Relaxed crystal structures

K3NaBe2F8 (P-3m1), relaxed in r2SCAN:
{"group": "P-3m1", "cell": {"a": 5.572, "c": 7.14}, "sites": [["Na", "1a", 0, 0, 0], ["K", "1b", 0, 0, 0.5], ["K", "2d", "1/3", "2/3", 0.8359], ["Be", "2d", "1/3", "2/3", 0.2737], ["F", "2d", "1/3", "2/3", 0.4848], ["F", "6i", 0.1831, 0.8169, 0.1903]]}

K3LiBe2F8 (P-3m1), relaxed in r2SCAN:
{"group": "P-3m1", "cell": {"a": 5.412, "c": 7.047}, "sites": [["Li", "1a", 0, 0, 0], ["K", "1b", 0, 0, 0.5], ["K", "2d", "1/3", "2/3", 0.8305], ["Be", "2d", "1/3", "2/3", 0.2572], ["F", "2d", "1/3", "2/3", 0.4713], ["F", "6i", 0.1777, 0.8223, 0.1748]]}

Na3BeF5 (P-43m), relaxed in r2SCAN:
{"group": "P-43m", "cell": {"a": 4.808}, "sites": [["Be", "1a", 0, 0, 0], ["F", "1b", 0.5, 0.5, 0.5], ["Na", "3c", 0, 0.5, 0.5], ["F", "4e", 0.1847, 0.1847, 0.1847]]}

Na3BeF5 (I4/mcm), relaxed in r2SCAN:
{"group": "I4/mcm", "cell": {"a": 6.289, "c": 9.981}, "sites": [["Na", "4a", 0, 0, 0.25], ["Na", "8h", 0.1793, 0.6793, 0], ["Be", "4b", 0, 0.5, 0.25], ["F", "4c", 0, 0, 0], ["F", "16l", 0.1368, 0.6368, 0.3442]]}

NaLiBeF4 (I-4), relaxed in r2SCAN:
{"group": "I-4", "cell": {"a": 5.003, "c": 6.13}, "sites": [["Be", "2a", 0, 0, 0], ["Na", "2b", 0, 0, 0.5], ["Li", "2c", 0, 0.5, 0.25], ["F", "8g", 0.1613, 0.2009, 0.1411]]}

NaLiBeF4 (Cmcm), relaxed in r2SCAN:
{"group": "Cmcm", "cell": {"a": 5.314, "b": 8.16, "c": 6.623}, "sites": [["Li", "4a", 0, 0, 0], ["Na", "4c", 0, 0.6909, 0.25], ["Be", "4c", 0, 0.3376, 0.25], ["F", "8f", 0, 0.2257, 0.0642], ["F", "8g", 0.2379, 0.4499, 0.25]]}

Li2BeF4 (Cmcm), relaxed in r2SCAN:
{"group": "Cmcm", "cell": {"a": 5.377, "b": 8.013, "c": 5.888}, "sites": [["Li", "4a", 0, 0, 0], ["Li", "4c", 0, 0.6649, 0.25], ["Be", "4c", 0, 0.3532, 0.25], ["F", "8f", 0, 0.244, 0.0366], ["F", "8g", 0.2295, 0.4755, 0.25]]}

LiBeF3 (C2/c), relaxed in r2SCAN:
{"group": "C2/c", "cell": {"a": 9.27, "b": 8.576, "c": 4.957, "beta": 108.03}, "sites": [["Li", "4e", 0, 0.8977, 0.25], ["Li", "4e", 0, 0.2436, 0.25], ["Be", "8f", 0.2987, 0.0886, 0.2469], ["F", "8f", 0.1236, 0.091, 0.1467], ["F", "8f", 0.3748, 0.2414, 0.3672], ["F", "8f", 0.3523, 0.0387, -0.0123]]}

NaLi3Be2F8 (Pmma), relaxed in r2SCAN:
{"group": "Pmma", "cell": {"a": 5.966, "b": 5.597, "c": 8.306}, "sites": [["Na", "2a", 0, 0, 0], ["Li", "2d", 0, 0.5, 0.5], ["Li", "2e", 0.25, 0, 0.6576], ["Li", "2f", 0.25, 0.5, 0.1588], ["Be", "2e", 0.25, 0, 0.3662], ["Be", "2f", 0.25, 0.5, 0.8481], ["F", "4i", 0.0377, 0, 0.2631], ["F", "4j", 0.0354, 0.5, 0.7445], ["F", "4k", 0.25, 0.2257, 0.4813], ["F", "4k", 0.25, 0.2861, 0.9699]]}

NaLi3Be2F8 (Ima2), relaxed in r2SCAN:
{"group": "Ima2", "cell": {"a": 12.5, "b": 5.362, "c": 8.095}, "sites": [["Li", "4a", 0, 0, 0.332], ["Be", "4a", 0, 0, 0.6531], ["Li", "8c", 0.1215, -0.0149, -0.0002], ["Na", "4b", 0.25, 0.0523, 0.6864], ["Be", "4b", 0.25, 0.0046, 0.3458], ["F", "8c", 0.0057, 0.2284, 0.5306], ["F", "8c", 0.0952, -0.0263, 0.7675], ["F", "8c", 0.1472, 0.014, 0.2385], ["F", "4b", 0.25, 0.2544, 0.4499], ["F", "4b", 0.25, 0.779, 0.4649]]}

Na3LiBe2F8 (C2/m), relaxed in r2SCAN:
{"group": "C2/m", "cell": {"a": 8.464, "b": 5.36, "c": 6.667, "beta": 90.64}, "sites": [["Li", "2a", 0, 0, 0], ["Na", "2c", 0, 0, 0.5], ["Na", "4i", 0.6868, 0, 0.216], ["Be", "4i", 0.3454, 0, 0.2553], ["F", "4i", 0.2158, 0, 0.0902], ["F", "4i", 0.2681, 0, 0.4599], ["F", "8j", 0.4512, 0.2358, 0.2269]]}

Na2BeF4 (Cmcm), relaxed in r2SCAN:
{"group": "Cmcm", "cell": {"a": 5.514, "b": 8.724, "c": 6.804}, "sites": [["Na", "4a", 0, 0, 0], ["Na", "4c", 0, 0.686, 0.25], ["Be", "4c", 0, 0.352, 0.25], ["F", "8f", 0, 0.2507, 0.0658], ["F", "8g", 0.2285, 0.4583, 0.25]]}

Na2BeF4 (Ama2), relaxed in r2SCAN:
{"group": "Ama2", "cell": {"a": 6.776, "b": 8.692, "c": 5.477}, "sites": [["Na", "4a", 0, 0, 0], ["Na", "4b", 0.25, 0.1874, 0.4654], ["Be", "4b", 0.25, 0.3536, 0.0191], ["F", "4b", 0.25, 0.4424, 0.7727], ["F", "4b", 0.25, 0.4771, 0.2282], ["F", "8c", 0.0663, 0.2521, 0.0548]]}
